Relaxed structures: R-3m RbDyO2(10-14) on Ia-3 Dy2O3(110)

6 cells of RbDyO2(10-14) on 2 of Dy2O3(110), with [1-210] along [001]; the film is strained by +1.6% and −1.8% in the plane and +0.5% along its normal. The learned potential PET-MAD placed the film on the substrate, for up to three pairs of terminations. DFT then relaxed up to 6 Å on each side of the interface, with the rest of the substrate held and the rest of the film rigid, and the same atoms of each slab alone.

The interface (Dy128O216Rb48), relaxed in r2SCAN+rVV10:
392
Lattice="6.1025 8.6302 0 -12.205 8.6302 0 0 0 51.2" pbc="T T F"
O -5.233 5.131 6.747
Dy 1.732 5.115 6.708
O -3.74 7.994 6.676
O 5.414 7.994 6.676
O -7.06 9.449 6.665
O 2.094 9.449 6.665
Dy -1.32 13.746 6.708
O -8.284 13.761 6.747
O -0.434 5.513 6.873
Dy -1.75 7.255 6.926
Dy -7.833 11.553 6.91
Dy 1.32 11.553 6.91
O -3.485 14.143 6.873
Dy -4.801 15.885 6.926
O 2.042 3.065 6.997
O -1.009 11.695 6.997
O -2.672 3.267 7.061
Dy -4.907 9.812 7.087
Dy 4.247 9.812 7.087
O -5.723 11.897 7.061
Dy -4.766 6.594 8.29
Dy 4.388 6.594 8.29
O -9.911 8.537 8.295
O -0.758 8.537 8.295
O -7.12 6.392 8.421
O 2.034 6.392 8.421
Dy -1.495 4.277 8.545
Dy -4.546 12.907 8.545
O -0.49 2.267 8.579
Dy -7.655 8.612 8.611
Dy 1.499 8.612 8.611
O -3.541 10.897 8.579
O -2.559 6.322 8.698
O -5.611 14.952 8.698
O -5.421 8.723 8.946
O 3.733 8.723 8.946
Dy -10.522 10.642 8.897
Dy -1.368 10.642 8.897
O -8.19 10.804 8.937
O 0.964 10.804 8.937
O -5.09 5.603 10.337
Dy -1.329 7.393 10.312
O -8.141 14.234 10.337
Dy -4.38 16.023 10.312
O -2.567 3.245 10.36
O -0.474 5.253 10.443
O -5.618 11.875 10.36
O -3.526 13.883 10.443
Dy -1.348 1.363 10.523
Dy -7.429 5.671 10.539
Dy 1.725 5.671 10.539
Dy -4.399 9.993 10.523
O 2.048 3.466 10.608
O -1.004 12.096 10.608
O -8.321 7.826 10.682
O 0.833 7.826 10.682
O -11.358 9.418 10.699
O -2.204 9.418 10.699
Dy -4.761 3.39 10.761
Dy -7.813 12.021 10.761
O -5.25 8.624 12.074
O 3.904 8.624 12.074
Dy -1.722 4.454 12.153
O -2.324 6.708 12.162
Dy -4.774 13.084 12.153
O -5.375 15.338 12.162
O -8.427 10.47 12.305
O 0.727 10.47 12.305
Dy 1.526 2.158 12.394
Dy -4.577 6.473 12.394
Dy 4.577 6.473 12.394
Dy -1.526 10.788 12.394
O -0.727 2.476 12.482
O -3.779 11.106 12.482
O -6.83 6.237 12.625
O 2.324 6.237 12.625
Dy -7.431 8.491 12.634
Dy 1.722 8.491 12.634
O -3.904 4.321 12.713
O -6.955 12.951 12.713
Dy -1.329 0.94 14.021
Dy -4.38 9.57 14.021
O 2.199 3.51 14.097
O -0.852 5.114 14.107
O -0.852 12.14 14.097
O -3.904 13.744 14.107
O -11.208 9.486 14.185
O -2.054 9.486 14.185
Dy -1.722 7.273 14.262
O -8.679 7.698 14.339
O 0.475 7.698 14.339
Dy -7.825 11.588 14.262
Dy 1.329 11.588 14.262
Dy -4.774 15.904 14.262
O -4.048 7.374 14.417
O 5.106 7.374 14.417
O -6.577 9.716 14.427
O 2.576 9.716 14.427
Dy -7.825 5.533 14.503
Dy 1.329 5.533 14.503
O -3.779 4.233 15.811
O -6.83 12.863 15.811
O -0.997 2.112 15.899
Dy 1.329 2.297 15.89
O -4.048 10.743 15.899
Dy -1.722 10.927 15.89
O -6.577 6.612 16.042
O 2.576 6.612 16.042
Dy -1.526 4.315 16.131
Dy -7.628 8.63 16.131
Dy 1.526 8.63 16.131
Dy -4.577 12.945 16.131
O -8.679 10.648 16.219
O 0.475 10.648 16.219
Dy -4.38 6.334 16.371
O -2.054 6.518 16.362
Dy -7.431 14.964 16.371
O -5.106 15.148 16.362
O 0.727 4.397 16.45
O -2.324 13.028 16.45
Dy -4.38 3.097 17.758
O -8.679 7.545 17.834
O 0.475 7.545 17.834
O -11.208 9.887 17.844
O -2.054 9.887 17.844
Dy -7.432 11.727 17.758
O -6.577 9.563 17.922
O 2.576 9.563 17.922
Dy -1.329 1.357 17.999
Dy -7.431 5.672 17.999
Dy 1.722 5.672 17.999
Dy -4.38 9.987 17.999
O -4.048 7.774 18.076
O 5.106 7.774 18.076
O -2.199 3.516 18.154
O -5.25 5.12 18.164
Dy -10.876 7.691 18.24
Dy -1.722 7.691 18.24
O -5.25 12.146 18.154
O -8.301 13.75 18.164
O -2.248 12.924 19.535
O 0.845 4.331 19.561
Dy -7.79 8.815 19.646
Dy 1.309 8.763 19.634
O 0.675 10.989 19.564
O -8.401 11.051 19.679
O -5.375 14.758 19.739
O -2.306 6.187 19.824
Dy 4.546 6.432 19.83
Dy 1.554 2.212 19.862
Dy -4.545 6.516 19.869
O -6.83 6.811 19.944
O 2.309 6.796 19.949
Dy -1.562 10.754 19.866
O -0.696 1.909 20.087
Dy -1.321 4.21 20.085
O -3.807 10.486 20.114
Dy -4.415 12.732 20.11
O -9.995 8.649 20.232
O -0.86 8.622 20.284
Dy -1.331 13.883 21.446
Dy 1.689 5.257 21.542
O -8.256 13.767 21.533
O -5.12 5.187 21.564
O 5.3 7.723 21.591
O -7.029 9.426 21.632
O 2.193 9.487 21.57
Dy 1.34 11.637 21.613
Dy -4.758 15.898 21.601
O -2.57 3.352 21.736
O -3.872 7.777 21.669
O -0.958 11.713 21.812
O -5.604 11.927 21.815
O 2.014 3.009 21.929
Dy -7.837 11.583 21.925
O -3.593 14.053 21.91
O -0.529 5.402 21.976
Dy -1.688 7.323 21.973
Dy 4.407 9.807 21.98
Dy -4.783 9.815 22.131
Dy 4.293 6.562 23.225
O -7.102 6.253 23.347
Dy -4.83 6.541 23.316
O 2.079 6.521 23.326
O -0.477 2.339 23.463
Dy -1.674 4.192 23.485
O -10.277 8.165 23.541
O -3.405 11.055 23.489
Dy -4.538 12.956 23.543
Dy -7.706 8.373 23.59
Dy 1.656 8.749 23.62
O -0.703 8.756 23.586
Dy -10.622 10.285 23.725
O 1.073 11.213 23.736
O -2.701 6.162 23.758
O -5.532 8.537 23.785
O 3.815 8.64 23.764
Dy -1.192 10.828 23.776
O -8.444 10.563 23.861
O -6.571 13.653 23.913
O -2.376 3.811 25.59
O -4.243 13.9 25.608
Rb 0.862 4.164 25.76
O -8.257 8.22 25.772
O 1.643 9.376 25.813
Rb -1.374 1.122 25.902
Rb -7.528 5.359 25.875
Dy -10.518 7.556 25.911
Dy 1.555 11.722 25.884
O -10.678 9.959 25.997
O -0.763 11.144 26.043
Dy -2.514 6.083 26.075
O -0.333 6.539 26.108
Dy -8.306 10.534 26.136
Dy -6.509 13.343 26.133
O -4.752 5.463 26.185
Rb 2.731 6.811 26.152
Dy -0.492 8.689 26.178
Rb -3.593 10.902 26.183
O -6.24 11.164 26.161
Rb -5.464 8.327 26.328
O -6.611 15.653 26.326
O -2.674 8.303 26.436
O -8.683 12.765 26.41
O -10.57 7.648 28.187
O 1.492 11.821 28.193
O -2.582 6.044 28.372
O -0.48 8.982 28.376
O -8.602 10.455 28.391
O -6.526 13.408 28.434
Rb -1.634 3.37 28.466
Rb -3.675 13.447 28.52
Dy -4.762 5.479 28.568
Rb -7.783 7.677 28.591
Rb 2.428 9.149 28.579
Dy -10.802 9.906 28.576
Dy -0.689 11.261 28.59
Dy -8.757 12.771 28.648
Dy -6.707 15.664 28.592
Rb 0.36 6.204 28.696
Dy -2.708 8.345 28.671
Rb -5.74 10.622 28.759
O -0.794 0.675 28.884
O 1.21 3.526 28.863
O 3.254 6.421 28.891
O -4.911 7.778 28.927
O -2.871 10.67 28.902
O -0.864 13.533 28.869
O -4.748 5.555 30.906
O -2.714 8.431 30.906
O -10.85 9.87 30.906
O -0.68 11.308 30.906
O -8.816 12.747 30.906
O -6.782 15.623 30.906
Dy -0.87 0.658 31.172
Rb -3.922 2.82 31.174
Dy 1.164 3.534 31.172
Dy -6.973 4.973 31.172
Rb -1.888 5.696 31.174
Dy 3.198 6.411 31.172
Rb -10.024 7.135 31.174
Dy -4.939 7.85 31.172
Rb 0.146 8.573 31.174
Rb -7.99 10.011 31.174
Dy -2.905 10.726 31.172
Rb -5.956 12.888 31.174
O -1.063 2.955 31.44
O 0.971 5.832 31.44
O -7.165 7.27 31.44
O 3.006 8.709 31.44
O -5.131 10.147 31.44
O -3.097 13.024 31.44
O -0.928 0.696 33.473
O 1.106 3.573 33.473
O -7.03 5.011 33.473
O 3.141 6.449 33.473
O -4.996 7.888 33.473
O -2.962 10.764 33.473
Dy -1.119 2.991 33.739
Rb -4.17 5.152 33.741
Dy 0.916 5.867 33.739
Dy -7.221 7.306 33.739
Rb -2.136 8.029 33.741
Dy 2.95 8.744 33.739
Rb -10.272 9.467 33.741
Dy -5.187 10.182 33.739
Rb -0.102 10.906 33.741
Rb -8.238 12.344 33.741
Dy -3.153 13.059 33.739
Rb -6.204 15.221 33.741
O -3.345 2.412 34.007
O -1.311 5.288 34.007
O -9.447 6.727 34.007
O 0.723 8.165 34.007
O -7.413 9.603 34.007
O -5.379 12.48 34.007
O -1.176 3.029 36.039
O 0.858 5.906 36.039
O -7.278 7.344 36.039
O 2.893 8.782 36.039
O -5.244 10.221 36.039
O -3.21 13.098 36.039
Rb -0.35 0.294 36.308
Dy -3.401 2.447 36.306
Rb 1.684 3.17 36.308
Rb -6.452 4.609 36.308
Dy -1.367 5.324 36.306
Rb 3.719 6.047 36.308
Dy -9.503 6.762 36.306
Rb -4.418 7.485 36.308
Dy 0.668 8.2 36.306
Dy -7.469 9.639 36.306
Rb -2.384 10.362 36.308
Dy -5.435 12.515 36.306
O -3.593 4.745 36.574
O -1.559 7.621 36.574
O -9.695 9.06 36.574
O 0.475 10.498 36.574
O -7.661 11.936 36.574
O -5.627 14.813 36.574
O -3.458 2.485 38.606
O -1.424 5.362 38.606
O -9.56 6.8 38.606
O 0.61 8.239 38.606
O -7.526 9.677 38.606
O -5.492 12.554 38.606
Rb -0.598 2.627 38.875
Dy -3.649 4.78 38.873
Rb 1.436 5.503 38.875
Rb -6.7 6.942 38.875
Dy -1.615 7.657 38.873
Rb 3.471 8.38 38.875
Dy -9.751 9.095 38.873
Rb -4.666 9.818 38.875
Dy 0.419 10.533 38.873
Dy -7.717 11.972 38.873
Rb -2.632 12.695 38.875
Dy -5.683 14.848 38.873
O -5.875 4.201 39.14
O -3.841 7.077 39.14
O -11.978 8.516 39.14
O -1.807 9.954 39.14
O -9.944 11.393 39.14
O -7.909 14.269 39.14
O -3.685 4.807 41.164
O -1.651 7.684 41.164
O -9.787 9.122 41.164
O 0.383 10.56 41.164
O -7.753 11.999 41.164
O -5.719 14.876 41.164
Rb -2.901 2.101 41.479
Dy -5.868 4.193 41.469
Rb -0.867 4.977 41.479
Rb -9.003 6.416 41.479
Dy -3.834 7.069 41.469
Rb 1.167 7.854 41.479
Dy -11.97 8.508 41.469
Rb -6.969 9.293 41.479
Dy -1.8 9.946 41.469
Dy -9.936 11.384 41.469
Rb -4.935 12.169 41.479
Dy -7.902 14.261 41.469
O 0.009 2.194 41.702
O 2.043 5.071 41.702
O -6.093 6.51 41.702
O 4.077 7.948 41.702
O -4.059 9.386 41.702
O -2.025 12.263 41.702
O -5.966 4.26 43.744
O -3.932 7.136 43.744
O -12.068 8.575 43.744
O -1.897 10.013 43.744
O -10.034 11.451 43.744
O -8 14.328 43.744
Dy -0.115 2.283 43.867
Dy 1.919 5.16 43.867
Dy -6.217 6.598 43.867
Dy 3.954 8.037 43.867
Dy -4.183 9.475 43.867
Dy -2.149 12.352 43.867
O -2.246 1.63 44.142
O -0.212 4.507 44.142
O -8.349 5.945 44.142
O 1.822 7.384 44.142
O -6.315 8.822 44.142
O -4.28 11.699 44.142
Rb -3.126 4.42 44.45
Rb -1.091 7.297 44.45
Rb -9.228 8.736 44.45
Rb 0.943 10.174 44.45
Rb -7.194 11.612 44.45
Rb -5.16 14.489 44.45
